Relaxed structures: Pbam Y4C5(010) on I4/mmm ZrH2(101)

4 cells of Y4C5(010) on 10 of ZrH2(101), with [100] along [11-1]; the film is strained by +4.2% and −0.9% in the plane and −0.4% along its normal. The learned potential PET-MAD placed the film on the substrate, for up to three pairs of terminations. DFT then relaxed up to 6 Å on each side of the interface, with the rest of the substrate held and the rest of the film rigid, and the same atoms of each slab alone.

The interface (40 C, 80 H, 32 Y and 40 Zr atoms), relaxed in r2SCAN+rVV10:
192
Lattice="6.6601 0 0 -0.7514 14.9096 0 0 0 34.56" pbc="T T F"
H 0.93 1.489 6.567
H 4.26 1.489 6.567
H 2.778 4.471 6.567
H 6.108 4.471 6.567
H 1.296 7.452 6.567
H 4.626 7.452 6.567
H -0.187 10.434 6.567
H 3.143 10.434 6.567
H 1.661 13.416 6.567
H 4.991 13.416 6.567
Zr 2.627 2.496 7.432
Zr 5.957 2.496 7.432
Zr 1.145 5.478 7.432
Zr 4.474 5.478 7.432
Zr -0.338 8.46 7.432
Zr 2.992 8.46 7.432
Zr 1.51 11.442 7.432
Zr 4.84 11.442 7.432
Zr 0.028 14.424 7.432
Zr 3.358 14.424 7.432
H 2.429 0.552 8.092
H 5.759 0.552 8.092
H 0.947 3.534 8.092
H 4.277 3.534 8.092
H 2.795 6.516 8.092
H 6.125 6.516 8.092
H 1.312 9.498 8.092
H 4.642 9.498 8.092
H -0.17 12.48 8.092
H 3.16 12.48 8.092
H 2.401 2.634 9.46
H 5.731 2.634 9.46
H 0.918 5.616 9.46
H 4.248 5.616 9.46
H 2.766 8.598 9.46
H 6.096 8.598 9.46
H 1.284 11.58 9.46
H 4.614 11.58 9.46
H -0.199 14.562 9.46
H 3.131 14.562 9.46
Zr 2.21 0.69 10.218
Zr 5.54 0.69 10.218
Zr 0.728 3.672 10.218
Zr 4.058 3.672 10.218
Zr 2.576 6.654 10.218
Zr 5.906 6.654 10.218
Zr 1.093 9.636 10.218
Zr 4.424 9.636 10.218
Zr -0.389 12.618 10.218
Zr 2.941 12.618 10.218
H 0.546 1.721 10.9
H 3.877 1.721 10.9
H 2.394 4.703 10.9
H 5.724 4.703 10.9
H 0.912 7.685 10.9
H 4.242 7.685 10.9
H 2.76 10.667 10.9
H 6.09 10.667 10.9
H 1.277 13.649 10.9
H 4.607 13.649 10.9
H 0.572 3.79 12.242
H 5.34 0.743 12.288
H 2.029 0.77 12.253
H 3.926 3.822 12.275
H 5.802 6.735 12.331
H 2.468 6.842 12.305
H 0.967 9.723 12.313
H 4.306 9.718 12.322
H -0.545 12.673 12.301
H 2.762 12.709 12.287
Zr 0.329 1.793 12.893
Zr 3.713 1.837 12.871
Zr 2.23 4.91 12.911
Zr 2.617 10.768 13.01
Zr 4.446 13.713 12.974
Zr 1.063 13.757 13.011
Zr 5.621 4.783 13.08
Zr 0.773 7.797 13.087
Zr 4.169 7.764 13.075
Zr 5.984 10.736 13.076
H 2.061 2.875 13.286
H 2.803 14.781 13.557
H 5.369 2.8 13.684
H 2.51 8.805 13.691
H 4.316 11.755 13.666
H -0.569 14.763 13.682
H 3.962 5.809 13.776
H 0.615 5.851 13.792
H 0.975 11.803 13.759
H 5.825 8.786 13.867
H 3.608 2.001 14.877
H 0.274 1.834 15.02
H 2.211 4.946 14.995
H 4.337 13.792 15.024
H 5.54 4.771 15.115
H 2.569 10.85 15.082
H 1.027 13.977 15.122
Zr 1.858 2.977 15.207
H 4.284 7.635 15.159
H 0.819 7.733 15.246
H 5.987 10.866 15.22
H 5.364 0.916 15.315
Zr 3.6 0.109 15.645
Zr 2.732 8.787 15.79
Zr 4.244 11.9 15.83
Zr 5.256 2.867 15.902
H 4.377 9.902 15.886
Zr 3.941 5.642 16.026
Zr 0.861 12.003 15.984
Zr 0.596 5.645 16.071
H 3.358 3.612 16.248
Zr 0.334 0.223 16.343
H 0.413 3.645 16.337
H 5.878 13.08 16.319
H 2.059 1.329 16.352
Zr 5.99 8.702 16.387
H 2.555 13.126 16.422
H 2.28 6.732 16.483
H 1.148 9.971 16.506
H 5.636 6.655 16.748
C 4.434 0.75 17.637
C 4.78 4.143 17.658
C 3.83 8.485 17.731
C 3.939 12.003 17.929
Y 2.624 2.66 18.183
C 0.484 12.058 18.28
C 0.92 0.743 18.427
C 0.72 4.873 18.363
C 0.287 8.51 18.394
C 3.987 4.875 18.476
Y 2.092 10.202 18.524
Y 2.043 13.899 18.49
Y 2.229 6.723 18.608
C 4.328 0.896 18.991
C 3.853 8.451 19.097
Y 5.553 6.627 19.236
C 3.678 12.062 19.209
Y 5.973 2.716 19.307
Y 5.428 10.292 19.385
Y 5.277 13.953 19.374
C 0.494 12.136 19.612
C 1.203 0.893 19.738
C 0.922 4.717 19.658
C 0.629 8.439 19.714
Y 3.713 0.938 21.236
Y 3.508 4.612 21.207
Y 3.351 8.357 21.331
Y 3.177 12.075 21.41
C 5.207 2.866 21.673
C 5.008 6.501 21.7
C 4.874 10.281 21.767
C 4.698 14.004 21.755
Y 0.078 4.758 22.149
Y -0.081 8.453 22.149
Y 0.3 1.006 22.175
Y -0.256 12.193 22.173
C 2.711 0.928 23.576
C 2.523 4.656 23.576
C 2.335 8.383 23.576
C 2.147 12.11 23.576
Y 4.58 2.815 24.062
Y 4.392 6.543 24.062
Y 4.204 10.27 24.062
Y 4.016 13.998 24.062
C 6.299 0.964 24.525
C 6.111 4.692 24.525
C 5.923 8.419 24.525
C 5.735 12.147 24.525
C 3.022 0.97 24.872
C 2.834 4.697 24.872
C 2.646 8.425 24.872
C 2.458 12.152 24.872
Y 1.245 2.808 25.221
Y 1.058 6.535 25.221
Y 0.87 10.262 25.221
Y 0.682 13.99 25.221
C 6.169 0.879 25.854
C 5.981 4.606 25.854
C 5.793 8.334 25.854
C 5.606 12.061 25.854
Y 3.621 1.036 27.147
Y 3.433 4.764 27.147
Y 3.245 8.491 27.147
Y 3.057 12.219 27.147
C 1.891 2.815 27.532
C 1.703 6.542 27.532
C 1.515 10.27 27.532
C 1.327 13.997 27.532
Y 0.503 0.844 28.027
Y 0.315 4.571 28.027
Y 0.128 8.299 28.027
Y -0.06 12.026 28.027

The strained slab of Pbam Y4C5(010) alone (40 C and 32 Y atoms), relaxed in r2SCAN+rVV10:
72
Lattice="6.6601 0 0 -0.7514 14.9096 0 0 0 24" pbc="T T F"
C 4.111 1.492 6.999
C 3.924 5.219 7
C 3.732 8.95 6.999
C 3.55 12.671 6.991
Y 2.488 3.105 7.276
Y 2.3 6.832 7.278
Y 2.107 10.562 7.274
Y 1.925 14.283 7.285
C 1.011 1.123 7.923
C 0.821 4.85 7.919
C 0.632 8.58 7.92
C 0.439 12.303 7.919
C 4.447 0.858 8.079
C 4.257 4.587 8.079
C 4.072 8.312 8.079
C 3.874 12.048 8.081
Y 5.852 2.854 8.502
Y 5.665 6.582 8.503
Y 5.472 10.312 8.499
Y 5.288 14.037 8.502
C 1.528 1.058 9.124
C 1.339 4.785 9.121
C 1.15 8.513 9.123
C 0.964 12.241 9.12
Y 3.715 0.865 10.438
Y 3.526 4.592 10.438
Y 3.338 8.32 10.438
Y 3.149 12.047 10.439
C 5.259 2.813 10.845
C 5.07 6.54 10.846
C 4.882 10.268 10.845
C 4.695 13.995 10.846
Y 0.294 1.012 11.395
Y 0.106 4.74 11.394
Y -0.082 8.468 11.394
Y -0.27 12.194 11.394
C 2.725 0.907 12.749
C 2.537 4.635 12.749
C 2.349 8.362 12.749
C 2.161 12.09 12.749
Y 4.594 2.795 13.235
Y 4.406 6.522 13.235
Y 4.218 10.249 13.235
Y 4.031 13.977 13.235
C 6.313 0.944 13.698
C 6.125 4.671 13.698
C 5.937 8.398 13.698
C 5.749 12.126 13.698
C 3.036 0.949 14.046
C 2.848 4.677 14.046
C 2.661 8.404 14.046
C 2.473 12.131 14.046
Y 1.26 2.787 14.394
Y 1.072 6.514 14.394
Y 0.884 10.242 14.394
Y 0.696 13.969 14.394
C 6.183 0.858 15.028
C 5.995 4.586 15.028
C 5.808 8.313 15.028
C 5.62 12.041 15.028
Y 3.635 1.016 16.32
Y 3.447 4.743 16.32
Y 3.259 8.47 16.32
Y 3.071 12.198 16.32
C 1.905 2.794 16.706
C 1.717 6.521 16.706
C 1.529 10.249 16.706
C 1.341 13.976 16.706
Y 0.518 0.823 17.201
Y 0.33 4.551 17.201
Y 0.142 8.278 17.201
Y -0.046 12.005 17.201

The interface (40 C, 80 H, 32 Y and 40 Zr atoms), relaxed in r2SCAN+rVV10:
192
Lattice="6.6601 0 0 -0.7514 14.9096 0 0 0 35.84" pbc="T T F"
H 0.93 1.489 6.819
H 4.26 1.489 6.819
H 2.778 4.471 6.819
H 6.108 4.471 6.819
H 1.296 7.452 6.819
H 4.626 7.452 6.819
H -0.187 10.434 6.819
H 3.143 10.434 6.819
H 1.661 13.416 6.819
H 4.991 13.416 6.819
Zr 2.627 2.496 7.684
Zr 5.957 2.496 7.684
Zr 1.145 5.478 7.684
Zr 4.474 5.478 7.684
Zr -0.338 8.46 7.684
Zr 2.992 8.46 7.684
Zr 1.51 11.442 7.684
Zr 4.84 11.442 7.684
Zr 0.028 14.424 7.684
Zr 3.358 14.424 7.684
H 2.429 0.552 8.343
H 5.759 0.552 8.343
H 0.947 3.534 8.343
H 4.277 3.534 8.343
H 2.795 6.516 8.343
H 6.125 6.516 8.343
H 1.312 9.498 8.343
H 4.642 9.498 8.343
H -0.17 12.48 8.343
H 3.16 12.48 8.343
H 2.401 2.634 9.712
H 5.731 2.634 9.712
H 0.918 5.616 9.712
H 4.248 5.616 9.712
H 2.766 8.598 9.712
H 6.096 8.598 9.712
H 1.284 11.58 9.712
H 4.614 11.58 9.712
H -0.199 14.562 9.712
H 3.131 14.562 9.712
Zr 2.21 0.69 10.47
Zr 5.54 0.69 10.47
Zr 0.728 3.672 10.47
Zr 4.058 3.672 10.47
Zr 2.576 6.654 10.47
Zr 5.906 6.654 10.47
Zr 1.093 9.636 10.47
Zr 4.424 9.636 10.47
Zr -0.389 12.618 10.47
Zr 2.941 12.618 10.47
H 0.546 1.721 11.152
H 3.877 1.721 11.152
H 2.394 4.703 11.152
H 5.724 4.703 11.152
H 0.912 7.685 11.152
H 4.242 7.685 11.152
H 2.76 10.667 11.152
H 6.09 10.667 11.152
H 1.277 13.649 11.152
H 4.607 13.649 11.152
H 5.356 0.837 12.547
H 2.028 0.865 12.535
H 2.4 6.741 12.55
H 5.731 6.736 12.545
H 0.871 9.734 12.514
H 4.195 9.686 12.523
H -0.621 12.746 12.504
H 2.711 12.735 12.509
H 0.576 3.796 12.562
H 3.907 3.78 12.576
Zr 5.826 10.78 13.135
Zr 1.032 13.82 13.142
Zr 0.726 7.798 13.216
Zr 2.533 10.757 13.157
Zr 4.369 13.79 13.188
Zr 0.337 1.873 13.287
Zr 3.712 1.863 13.303
Zr 2.27 4.803 13.298
Zr 5.542 4.802 13.314
Zr 4.056 7.742 13.281
H 0.871 11.811 13.741
H 0.592 5.827 13.9
H 5.72 8.824 13.905
H 4.187 11.81 13.851
H -0.624 14.808 13.923
H 2.714 14.807 13.919
H 2.057 2.867 14.037
H 3.927 5.812 14.016
H 2.405 8.802 13.952
H 5.373 2.869 14.087
H 2.431 10.838 15.208
H 5.741 10.94 15.176
H 0.842 13.843 15.204
H 0.651 7.982 15.267
H 4.142 13.812 15.283
H 0.222 1.839 15.405
H 3.642 1.857 15.436
H 2.316 4.872 15.397
H 3.975 7.855 15.428
H 5.541 4.994 15.49
Zr 0.802 11.898 15.72
Zr 0.68 6.024 15.881
Zr 4.039 11.884 15.878
Zr 5.551 9.079 15.965
Zr 5.79 14.712 15.989
Zr 2.454 14.793 15.965
Zr 2.012 2.919 16.122
Zr 2.272 8.969 16.063
Zr 5.342 2.687 16.579
H 0.392 4.026 16.625
H 3.918 10.02 16.636
H 5.826 12.701 16.582
H 1.605 0.88 16.669
H 5.85 7.203 16.697
H 2.4 12.816 16.699
Zr 4.18 6.016 16.752
H 0.607 10.06 16.754
H 4.892 0.673 16.899
H 3.689 3.919 17.03
H 2.247 7.08 16.968
Y -0.042 11.822 18.617
Y 0.801 0.855 18.723
Y 0.232 4.507 18.725
Y -0.012 8.066 18.673
C 5.573 2.526 18.887
C 4.947 6.127 18.865
C 5.16 9.919 19.027
C 5.189 13.747 19
Y 4.248 0.527 19.258
Y 3.651 4.083 19.428
Y 3.476 8.083 19.428
Y 3.458 11.749 19.423
C 1.54 0.663 20.945
C 1.194 4.391 20.899
C 0.982 8.055 20.862
C 1.022 11.79 20.863
Y 6.114 2.506 21.392
Y 5.825 6.206 21.428
Y 5.747 9.931 21.389
Y 5.624 13.667 21.359
C 4.603 0.573 21.669
C 4.322 4.281 21.714
C 4.125 8.069 21.723
C 4.031 11.788 21.704
C 1.268 0.591 22.235
C 1.034 4.317 22.217
C 0.847 8.025 22.187
C 0.712 11.768 22.155
Y 2.782 2.479 22.584
Y 2.547 6.201 22.556
Y 2.407 9.929 22.569
Y 2.259 13.663 22.559
C 4.795 0.639 22.978
C 4.664 4.341 23.001
C 4.486 8.068 23.006
C 4.245 11.812 23.015
Y 0.634 0.535 24.463
Y 0.446 4.263 24.463
Y 0.258 7.99 24.463
Y 0.07 11.717 24.463
C 2.107 2.458 24.988
C 1.919 6.185 24.988
C 1.731 9.913 24.988
C 1.543 13.64 24.988
Y 3.879 0.674 25.374
Y 3.691 4.402 25.374
Y 3.503 8.129 25.374
Y 3.315 11.857 25.374
C 5.957 0.59 26.652
C 5.769 4.317 26.652
C 5.581 8.044 26.652
C 5.393 11.772 26.652
Y 1.701 2.427 27.382
Y 1.513 6.155 27.382
Y 1.325 9.882 27.382
Y 1.137 13.61 27.382
C 0.136 0.523 27.677
C -0.052 4.25 27.677
C -0.24 7.978 27.677
C -0.428 11.705 27.677
C 3.452 0.582 27.765
C 3.264 4.31 27.765
C 3.077 8.037 27.765
C 2.889 11.764 27.765
Y 5.043 2.405 28.336
Y 4.855 6.133 28.336
Y 4.667 9.86 28.336
Y 4.479 13.587 28.336
C 3.661 0.413 29.029
C 3.473 4.141 29.029
C 3.285 7.868 29.029
C 3.097 11.596 29.029

The strained slab of Pbam Y4C5(010) alone (40 C and 32 Y atoms), relaxed in r2SCAN+rVV10:
72
Lattice="6.6601 0 0 -0.7514 14.9096 0 0 0 24" pbc="T T F"
Y 0.342 0.684 6.786
Y 0.154 4.411 6.786
Y -0.034 8.138 6.786
Y -0.222 11.866 6.786
C 5.447 2.468 7.238
C 5.259 6.195 7.238
C 5.071 9.923 7.238
C 4.883 13.65 7.238
Y 3.925 0.549 7.645
Y 3.738 4.276 7.645
Y 3.55 8.004 7.644
Y 3.362 11.731 7.645
C 1.313 0.66 8.985
C 1.125 4.387 8.985
C 0.937 8.114 8.985
C 0.749 11.842 8.985
Y 6.087 2.487 9.585
Y 5.899 6.214 9.585
Y 5.712 9.942 9.585
Y 5.524 13.669 9.585
C 4.484 0.599 9.934
C 4.296 4.327 9.934
C 4.109 8.054 9.934
C 3.921 11.781 9.934
C 1.23 0.602 10.317
C 1.043 4.329 10.317
C 0.855 8.057 10.318
C 0.667 11.784 10.317
Y 2.734 2.488 10.74
Y 2.546 6.215 10.74
Y 2.358 9.943 10.74
Y 2.171 13.67 10.74
C 4.893 0.619 11.194
C 4.705 4.346 11.194
C 4.517 8.074 11.194
C 4.329 11.801 11.194
Y 0.617 0.546 12.619
Y 0.429 4.274 12.619
Y 0.241 8.001 12.619
Y 0.053 11.729 12.619
C 2.09 2.469 13.144
C 1.902 6.197 13.144
C 1.714 9.924 13.144
C 1.526 13.651 13.144
Y 3.862 0.686 13.531
Y 3.674 4.413 13.531
Y 3.486 8.14 13.531
Y 3.298 11.868 13.531
C 5.94 0.601 14.809
C 5.752 4.328 14.809
C 5.564 8.056 14.809
C 5.376 11.783 14.809
Y 1.684 2.439 15.538
Y 1.496 6.166 15.538
Y 1.308 9.893 15.538
Y 1.12 13.621 15.538
C 0.119 0.534 15.834
C -0.069 4.261 15.834
C -0.257 7.989 15.834
C -0.445 11.716 15.834
C 3.435 0.593 15.921
C 3.247 4.321 15.921
C 3.06 8.048 15.921
C 2.872 11.776 15.921
Y 5.026 2.416 16.492
Y 4.838 6.144 16.492
Y 4.65 9.871 16.492
Y 4.462 13.599 16.492
C 3.644 0.425 17.185
C 3.456 4.152 17.185
C 3.268 7.88 17.185
C 3.08 11.607 17.185
